Relaxed structures: amorphous Ga28Si20Ge8Se44

A learned potential made each cell by melting and quenching, and DFT then relaxed it at 0 K.

A cell of the glass, with its volume free (28 Ga, 8 Ge, 44 Se and 20 Si atoms), relaxed in r2SCAN+rVV10:
100
Lattice="13.5256 0 0 0 13.5256 0 0 0 13.5256" pbc="T T T"
Si 12.05 10.06 0.017
Se 13.115 7.903 0.299
Ge 3.957 9.461 0.282
Ga 7.701 7.571 0.439
Ga 4.63 11.933 0.439
Ga 5.172 3.475 0.649
Se 10.418 13.378 0.635
Si 2.883 0.143 0.754
Ga 9.719 4.014 0.806
Si 12.559 12.181 0.914
Ga 11.323 2.134 1.009
Ga 3.874 7.154 1.225
Se 10.068 9.939 1.185
Se 9.653 6.42 1.583
Se 7.009 0.767 1.715
Se 6.129 7.238 2.348
Si 5.776 12.442 2.456
Si 0.082 7.465 2.58
Se 3.514 10.213 2.814
Se 7.295 10.673 2.879
Ge 2.504 0.829 3.07
Se 5.164 3.748 3.091
Ge 2.357 6.927 3.107
Se 12.719 5.416 3.217
Si 12.825 11.831 3.21
Se 12.316 1.99 3.268
Si 5.586 9.302 3.306
Si 6.855 2.154 3.533
Se 8.805 3.292 3.791
Ga 12.917 9.391 3.764
Si 0.334 0.273 3.963
Ga 2.786 3.039 4.083
Ga 4.356 13.23 4.243
Ge 1.35 5.074 4.309
Se 9.229 12.858 4.298
Ga 10.263 1.494 4.602
Se 10.711 8.944 4.586
Ga 2.859 8.569 4.795
Ga 11.083 11.304 4.905
Se 6.092 1.193 5.434
Se 5.316 8.734 5.513
Se 1.005 9.908 5.602
Ga 7.48 12.675 5.972
Ga 0.064 1.2 6.234
Se 3.571 12.12 6.158
Se 6.437 4.672 6.269
Ga 5.655 11.103 6.395
Se 3.343 2.717 6.556
Se 9.861 5.343 6.563
Si 1.018 5.559 6.694
Se 11.162 1.741 6.836
Ga 1.001 3.209 7.223
Se 3.077 6.583 7.298
Ge 11.412 11.112 7.355
Ga 4.505 4.562 7.635
Ga 13.172 9.341 7.616
Se 9.298 9.788 7.729
Se 0.526 12.911 7.728
Si 7.96 5.199 7.811
Si 13.119 6.934 7.997
Ga 10.603 13.265 8.135
Se 8.14 13.398 8.265
Si 11.002 6.104 8.412
Se 1.88 9.921 8.849
Se 5.741 10.294 8.766
Se 7.3 7.038 8.882
Se 4.263 0.305 9.206
Ga 1.805 0.589 9.281
Se 8.655 3.309 9.282
Ga 9.574 7.82 9.259
Ga 8.03 11.166 9.292
Ga 2.45 7.624 9.549
Se 1.2 2.825 9.717
Se 4.735 3.937 9.926
Ga 10.917 4.242 9.925
Se 0.433 6.529 10.119
Si 4.596 11.722 10.206
Se 11.302 0.083 10.481
Ga 12.375 2.367 10.473
Se 4.374 8.006 10.882
Si 2.43 10.949 10.866
Se 0.887 12.689 11.109
Ga 5.486 1.008 11.326
Ge 7.64 2.265 11.319
Se 11.783 10.089 11.284
Ga 4.981 5.794 11.386
Si 10.077 8.514 11.488
Si 8.084 11.58 11.683
Ge 9.299 0.218 11.877
Si 5.907 12.284 12.008
Se 7.33 5.892 12.163
Se 11.264 4.708 12.316
Se 1.806 9.889 12.759
Se 3.697 1.91 12.907
Si 8.64 9.617 12.918
Se 13.342 2.133 13.007
Ga 10.91 6.916 13.06
Ge 7.488 3.742 13.314
Se 3.615 5.223 13.347
Si 0.711 13.515 13.35

A cell of the glass, with its volume free (28 Ga, 8 Ge, 44 Se and 20 Si atoms), relaxed in r2SCAN+rVV10:
100
Lattice="13.5444 0 0 0 13.5444 0 0 0 13.5444" pbc="T T T"
Se 11.392 10.301 0.011
Se 5.263 2.575 0.094
Ge 12.545 7.761 0.123
Ga 9.842 1.497 0.269
Se 8.128 10.194 0.45
Ga 4.255 6.488 0.696
Se 6.638 6.924 0.717
Se 3.05 8.594 0.826
Se 0.47 5.324 0.857
Se 8.523 13.472 1.547
Se 11.199 2.982 1.702
Ga 1.421 12.942 1.804
Si 3.932 2.548 1.89
Se 1.816 1.832 2.135
Se 7.569 3.939 2.109
Ga 11.976 10.744 2.336
Ge 6.951 8.871 2.52
Se 0.234 8.993 2.574
Se 3.839 4.823 2.71
Ga 4.417 9.561 2.696
Se 12.825 12.942 2.834
Ga 7.536 1.648 3.085
Ga 9.729 4.416 3.089
Se 10.136 6.896 3.192
Se 2.928 11.575 3.345
Se 5.119 1.121 3.366
Ga 6.064 4.776 3.854
Si 1.6 9.879 4.242
Ga 12.498 7.585 4.257
Si 10.677 10.634 4.406
Se 6.505 7.078 4.531
Se 3.107 8.112 4.48
Se 0.043 5.505 4.585
Ga 12.803 2.654 4.798
Se 8.501 9.875 4.773
Si 9.091 1.381 4.911
Si 8.717 7.577 4.916
Se 9.972 3.497 5.252
Ga 10.509 12.902 5.251
Ga 4.558 2.057 5.646
Si 11.952 9.302 5.886
Se 2.286 2.47 5.998
Se 6.16 3.768 5.974
Ge 0.512 10.403 6.357
Se 4.728 10.71 6.353
Ge 1.291 12.807 6.712
Ga 3.676 8.613 6.848
Se 12.402 13.503 6.801
Ga 8.032 0.887 7.007
Ga 13.175 5.764 6.976
Se 9.089 6.879 7.008
Se 9.14 12.233 7.291
Se 5.587 0.566 7.42
Se 12.362 3.367 7.444
Ge 11.423 7.56 7.494
Se 1.413 8.541 7.726
Se 5.143 7.025 7.935
Si 4.999 12.004 8.178
Ga 2.231 2.998 8.386
Ga 10.246 4.523 8.438
Si 1.294 5.25 8.607
Se 8.255 2.646 8.679
Ga 11.139 12.597 8.656
Si 1.311 12.892 9.221
Se 6.866 11.264 9.328
Ga 3.531 5.727 9.416
Se 4.468 3.367 9.497
Ga 12.285 2.338 9.679
Ga 5.524 8.779 9.663
Si 1.003 1.584 9.897
Ge 11.104 7.859 9.917
Si 3.418 12.065 9.886
Se 13.238 11.314 10.035
Ga 1.284 9.187 10.178
Si 10.78 0.61 10.373
Se 9.42 9.492 10.384
Si 8.591 1.305 10.493
Si 0.072 5.548 10.555
Se 7.865 5.894 10.639
Si 3.535 9.846 10.576
Si 7.572 8.169 10.802
Si 10.157 5.93 10.979
Ge 6.968 13.123 10.953
Si 11.747 4.219 11.074
Ge 13.176 7.792 11.214
Si 4.619 13.372 11.407
Ga 3.954 2.134 11.603
Se 1.604 2.199 12.114
Se 3.799 5.594 12.069
Se 8.488 2.719 12.281
Ga 1.487 4.781 12.276
Se 11.722 0.509 12.501
Ga 12.882 11.807 12.524
Ga 4.489 9.842 12.763
Si 6.687 8.803 12.882
Se 1.575 12.093 13.125
Se 10.332 6.532 13.293
Ga 7.273 12.32 13.262
Ga 11.926 4.52 13.453
Se 4.794 12.273 13.536

A cell of the glass, with its volume free (28 Ga, 8 Ge, 44 Se and 20 Si atoms), relaxed in r2SCAN+rVV10:
100
Lattice="13.6501 0 0 0 13.6501 0 0 0 13.6501" pbc="T T T"
Ge 7.308 11.648 0.007
Se 4.248 9.243 0.263
Se 3.735 3.689 0.383
Si 0.474 4.96 0.414
Se 12.591 6.649 0.403
Ga 2.622 5.792 0.882
Si 1.107 11.268 0.907
Si 11.088 9.796 1.141
Ge 9.89 3.62 1.152
Se 7.516 4.205 1.351
Ga 9.742 1.192 1.487
Se 7.682 8.111 1.576
Ga 13.519 1.279 1.778
Ge 6.441 2.094 1.816
Se 1.381 9.197 1.836
Si 7.704 10.372 2.018
Se 3.609 0.018 2.269
Se 0.278 3.583 2.279
Ga 4.142 2.533 2.411
Si 1.333 13.097 2.414
Ga 12.751 8.796 2.53
Se 9.783 10.968 2.728
Se 11.554 0.46 3.092
Se 7.994 0.856 3.189
Se 2.844 6.724 3.249
Se 5.846 10.684 3.403
Se 10.274 4.183 3.619
Se 12.318 6.812 3.912
Ga 4.61 12.686 4.29
Se 12.696 10.48 4.396
Se 6.463 5.877 4.508
Ga 11.544 2.348 4.588
Se 3.331 3.126 4.575
Ga 0.939 12.028 4.565
Ga 8.52 2.789 4.661
Ga 4.145 5.435 4.822
Ga 0.944 6.4 4.77
Ge 4.952 9.323 5.433
Se 9.373 8.129 5.578
Se 3.149 11.289 5.554
Se 0.104 2.575 5.652
Se 5.893 0.321 5.812
Si 6.898 4.064 5.813
Si 11.581 7.598 6.056
Ga 5.029 2.66 6.332
Si 13.18 9.276 6.336
Se 10.005 1.834 6.407
Si 0.422 4.765 6.437
Se 1.485 8.145 6.38
Se 9.467 11.944 6.401
Se 13.175 12.854 6.426
Si 8.989 9.833 7.098
Se 3.983 6.015 7.16
Ga 7.294 12.478 7.321
Si 12.019 5.634 7.354
Se 6.611 10.056 7.428
Ga 13.646 1.157 7.706
Ga 10.238 3.952 7.703
Se 2.476 0.817 7.918
Se 7.822 4.621 7.902
Si 2.217 4.775 7.991
Ga 13.333 10.975 8.025
Si 3.575 2.876 8.235
Se 9.985 9.136 9.005
Se 2.02 10.933 8.957
Ge 7.048 0.168 9.345
Ga 6.92 2.678 9.344
Se 12.558 6.408 9.565
Ga 11.579 10.921 9.637
Si 12.346 1.25 9.703
Si 10.881 3.077 9.833
Ga 2.841 13.077 9.864
Ga 1.334 5.586 10.132
Se 4.683 3.258 10.201
Se 5.195 12.499 10.311
Si 10.976 13.117 10.328
Se 2.513 7.739 10.856
Ga 8.811 0.311 11.037
Se 8.86 2.837 11.047
Si 12.067 4.582 11.127
Ga 1.617 10.035 11.175
Ga 0.321 1.72 11.418
Se 12.84 9.692 11.601
Si 0.587 4.073 11.873
Se 2.124 0.204 11.98
Se 5.648 6.604 11.961
Se 9.245 6.725 12.046
Se 7.974 10.009 11.986
Ga 6.222 3.922 12.602
Ge 11.41 12.882 12.663
Ga 5.137 12.55 12.85
Si 3.626 7.268 12.867
Ge 2.879 11.339 12.898
Ga 10.828 5.282 13.081
Ga 6.433 8.503 13.107
Se 6.05 1.187 13.257
Se 12.361 1.399 13.297
Ga 9.523 8.574 13.426
Ge 9.076 13.321 13.368
Si 12.633 11.07 13.493

A cell of the glass, with its volume free (28 Ga, 8 Ge, 44 Se and 20 Si atoms), relaxed in r2SCAN+rVV10:
100
Lattice="13.4969 0 0 0 13.4969 0 0 0 13.4969" pbc="T T T"
Se 5.63 7.521 0.081
Ga 11.547 7.047 0.286
Si 9.548 4.656 0.614
Se 2.592 0.9 0.663
Se 1.849 7.034 0.771
Ga 6.036 9.707 0.917
Se 11.587 0.706 0.954
Ga 6.522 2.776 1.224
Ge 11.575 9.33 1.209
Si 0.269 10.305 1.201
Se 6.544 0.281 1.306
Se 11.627 4.885 1.428
Si 2.21 2.999 1.454
Se 4.326 11.08 1.916
Ga 0.586 0.652 2.002
Se 8.101 10.033 2.237
Se 8.093 4.173 2.278
Si 1.509 8.69 2.284
Se 4.445 3.794 2.427
Si 10.313 13.484 2.819
Ge 0.317 11.971 2.946
Ga 8.037 12.563 3.041
Se 0.694 2.767 3.135
Si 3.275 9.709 3.401
Ga 11.352 8.765 3.549
Se 6.101 6.908 3.848
Se 0.043 7.636 3.824
Se 4.391 0.525 3.865
Se 10.097 1.999 3.897
Ga 7.917 8.504 4.148
Si 11.769 12.199 4.126
Se 9.774 6.929 4.173
Si 4.566 2.677 4.475
Ge 1.946 11.283 4.627
Ga 4.549 8.457 4.941
Se 10.91 10.416 5.254
Se 6.701 3.183 5.366
Ga 7.141 12.338 5.415
Se 2.84 6.844 5.489
Si 3.28 12.952 5.59
Se 2.825 3.413 5.824
Se 12.784 4.511 5.815
Ga 6.074 5.549 5.916
Se 12.299 13.451 6.044
Se 7.789 9.922 6.135
Ga 10.444 1.69 6.226
Ga 0.818 8.072 6.207
Ga 9.736 6.045 6.548
Si 0.952 10.413 6.627
Si 5.088 11.956 6.748
Si 5.543 9.643 6.762
Si 10.978 3.97 7.036
Ga 2.653 1.169 7.075
Ge 3.904 5.343 7.052
Se 8.49 0.4 7.216
Ga 13.37 6.29 7.395
Se 7.548 6.657 7.44
Si 12.514 11.474 7.475
Ga 6.692 2.132 7.765
Se 11.129 7.581 7.922
Se 0.585 1.419 8.29
Ga 4.51 1.362 8.509
Se 1.826 10.945 8.7
Se 5.421 8.772 8.884
Ga 11.332 10.015 9.018
Se 5.282 12.463 9.016
Se 8.012 3.668 9.289
Si 0.26 4.952 9.331
Se 8.911 10.667 9.297
Se 11.508 4.098 9.383
Ga 13.233 12.788 9.423
Ga 9.068 13.053 9.535
Ga 4.28 5.401 9.573
Ga 3.914 10.418 9.708
Si 1.303 2.947 9.843
Ga 6.736 5.887 9.818
Ga 10.722 6.422 10.09
Se 3.635 2.985 10.23
Se 11.056 0.492 10.384
Se 2.768 7.125 10.505
Se 7.32 0.526 11.032
Ge 8.542 7.175 11.008
Si 12.378 9.46 11.2
Si 7.833 2.757 11.417
Ge 0.843 5.868 11.481
Si 12.378 7.182 11.58
Ga 8.705 9.653 11.595
Se 0.485 12.869 11.743
Se 0.349 2.669 11.875
Se 3.263 10.405 12.074
Ga 0.782 10.514 12.28
Se 9.827 3.09 12.441
Se 6.723 10.931 12.372
Se 6.02 3.554 12.49
Ga 11.579 12.644 12.494
Ge 2.23 4.126 12.729
Ga 3.483 8.015 12.735
Si 10.767 10.354 12.7
Ge 8.227 12.847 13.152
Se 8.942 6.793 13.428

A cell of the glass, with its volume free (28 Ga, 8 Ge, 44 Se and 20 Si atoms), relaxed in r2SCAN+rVV10:
100
Lattice="13.5958 0 0 0 13.5958 0 0 0 13.5958" pbc="T T T"
Ga 1.285 8.722 0.039
Ga 4.065 4.209 0.058
Si 7.438 5.47 0.137
Se 3.475 12.022 0.274
Si 0.517 0.973 0.662
Si 10.177 3.201 0.732
Ge 0.407 4.792 0.764
Ge 11.357 7.705 0.79
Si 1.12 12.267 0.804
Se 7.768 0.455 0.869
Se 8.352 10.471 0.981
Se 4.412 2.004 1.124
Se 3.835 6.089 1.666
Si 11.949 4.148 1.865
Si 8.931 12.468 2.045
Si 8.627 2.179 2.126
Se 2.165 9.216 2.215
Se 12.04 9.868 2.201
Ga 2.342 1.535 2.324
Se 11.133 13.069 2.291
Si 7.411 5.395 2.474
Si 0.577 10.771 2.59
Ge 11.444 6.256 2.684
Ga 1.821 5.337 2.754
Se 6.886 3.265 3.147
Ga 5.626 6.705 3.32
Ga 7.735 9.8 3.338
Se 3.42 13.209 3.466
Ga 10.311 1.336 3.611
Se 5.519 9.056 3.575
Ga 9.273 6.177 3.705
Se 12.256 2.959 3.836
Se 7.934 12.093 4.037
Se 2.222 3.23 4.11
Ga 11.67 8.905 4.53
Se 1.474 6.789 4.633
Si 12.812 6.79 4.555
Se 9.242 8.497 4.69
Si 0.327 11.515 4.898
Se 0.332 0.249 5.208
Ga 4.238 3.609 5.461
Ga 11.805 4.888 5.583
Si 2.622 13.369 5.566
Se 4.701 5.969 5.67
Ge 9.429 5.079 5.849
Se 2.49 10.976 5.874
Ge 9.963 0.974 5.964
Se 12.142 10.789 5.986
Si 8.642 2.952 6.325
Si 6.308 2.523 6.35
Se 6.149 0.249 6.465
Ga 12.121 1.374 7.068
Ga 8.495 13.329 7.452
Ga 3.652 0.705 7.599
Se 12.663 3.709 7.648
Ge 6.349 5.778 7.627
Ge 8.764 6.542 7.72
Se 3.034 3.16 7.783
Se 11.226 7.849 7.814
Se 5.076 9.184 7.894
Se 8.335 10.905 7.956
Ga 2.82 10.069 8.223
Se 1.524 8.047 8.329
Si 8.399 3.205 8.616
Se 6.043 3.361 8.625
Se 12.787 0.004 8.936
Si 1.032 3.508 8.878
Ga 10.031 9.489 9.129
Ga 6.11 11.15 9.079
Ge 5.263 7.19 9.4
Ga 12.95 8.266 9.412
Ga 4.614 13.073 9.415
Se 8.645 1.085 9.638
Se 9.164 5.03 9.654
Se 12.119 10.508 9.901
Se 2.563 11.649 10.023
Ga 2.926 6.986 10.129
Ga 0.381 1.719 10.324
Ga 10.978 0.854 10.362
Si 1.415 5.164 10.617
Se 9.142 8.262 11.018
Se 12.952 6.349 11.061
Ga 6.666 8.148 11.246
Se 5.614 0.562 11.282
Se 11.948 2.822 11.284
Se 6.24 10.564 11.481
Ga 3.83 10.611 11.84
Si 1.647 1.575 12.307
Se 3.252 8.309 12.252
Ga 11.597 10.892 12.299
Se 10.602 13.117 12.316
Se 6.118 4.217 12.374
Si 1.865 3.918 12.615
Ga 3.789 0.693 12.725
Se 0.416 10.914 12.667
Se 9.623 5.02 12.98
Ga 10 9.302 13.128
Si 13.359 6.911 13.361
Ga 11.715 1.417 13.573
Se 6.822 7.643 13.594

A cell of the glass, with its volume free (28 Ga, 8 Ge, 44 Se and 20 Si atoms), relaxed in r2SCAN+rVV10:
100
Lattice="13.5045 0 0 0 13.5045 0 0 0 13.5045" pbc="T T T"
Si 4.666 5.226 0
Se 13.407 8.936 0.322
Se 7.908 13.17 0.286
Se 7.55 3.225 0.606
Ga 8.387 5.635 0.653
Se 12.264 12.652 0.897
Ga 3.915 3.136 1.034
Se 6.164 6.461 1.327
Se 1.631 3.947 1.402
Se 3.496 9.803 1.375
Ge 1.087 11.262 1.472
Se 9.812 9.897 1.76
Ga 2.068 6.323 1.943
Si 13.4 7.347 2.02
Ga 12.319 1.305 2.073
Si 11.881 5.536 2.059
Ga 4.146 12.011 2.148
Se 2.175 13.452 2.51
Si 9.734 6.162 2.616
Si 11.253 11.509 2.606
Ga 7.697 0.157 2.832
Si 7.433 2.549 2.968
Ga 0.487 2.75 3.112
Ge 5.076 2.979 3.171
Ga 5.404 5.361 3.46
Ga 4.242 8.908 3.491
Se 6.659 8.972 3.542
Ga 10.313 8.273 3.616
Ga 13.273 10.676 3.621
Si 5.744 12.589 3.8
Si 9.741 12.835 3.75
Ga 8.705 4.424 3.924
Se 3.411 6.648 4.005
Se 10.941 1.253 4.093
Se 12.721 4.661 4.101
Se 12.864 8.287 4.081
Si 6.788 10.816 4.841
Se 2.705 10.147 4.873
Ga 1.934 13.413 4.916
Si 3.966 2.3 5.204
Se 7.119 5.857 5.192
Se 1.612 2.365 5.334
Ga 10.663 3.867 5.434
Si 9.008 11.381 5.448
Se 13.385 12.296 5.559
Se 10.035 9.363 5.74
Ge 4.494 13.434 5.65
Se 7.76 1.908 5.826
Ga 6.94 3.988 6.731
Ge 3.703 11.274 6.705
Ge 9.875 6.087 6.902
Se 5.844 10.157 6.92
Se 11.372 2.325 7.143
Se 4.583 3.332 7.232
Ga 5.97 1.137 7.277
Se 9.089 12.531 7.423
Se 2.099 8.008 7.911
Ga 13.475 11.683 8.06
Se 5.651 7.004 8.156
Se 12.122 5.912 8.349
Se 12.357 9.515 8.366
Si 8.419 4.872 8.473
Ga 7.474 11.19 8.484
Ge 2.3 11.523 8.705
Se 2.947 0.311 8.824
Se 8.465 9.047 8.843
Si 11.965 3.637 8.884
Se 0.647 3.309 9.344
Si 3.718 7.36 9.332
Se 12.449 13.25 9.514
Ga 0.901 1.013 9.817
Ge 6.67 1.001 9.788
Si 6.861 5.975 9.816
Ga 0.664 8.56 9.836
Ga 10.532 9.451 9.97
Ge 9.827 3.897 10.154
Se 3.098 5.385 10.186
Se 6.551 12.136 10.497
Se 9.01 1.576 10.619
Si 12.72 6.769 10.677
Si 2.244 10.215 10.749
Se 4.246 9.076 10.843
Se 4.915 2.25 11.019
Ga 7.944 7.83 10.955
Ga 5.242 4.844 11.212
Si 10.631 7.488 11.508
Se 10.621 11.178 11.701
Se 0.064 5.226 12.041
Si 9.69 5.428 12.116
Se 1.483 0.807 12.322
Ga 8.26 11.271 12.264
Ga 2.118 11.848 12.653
Se 7.334 9.167 12.84
Si 3.711 1.333 12.889
Ga 9.09 1.647 13.11
Se 4.458 12.66 13.206
Ga 11.026 9.105 13.258
Se 11.441 2.154 13.355
Ga 11.635 4.62 13.353
Se 3.057 6.82 13.358
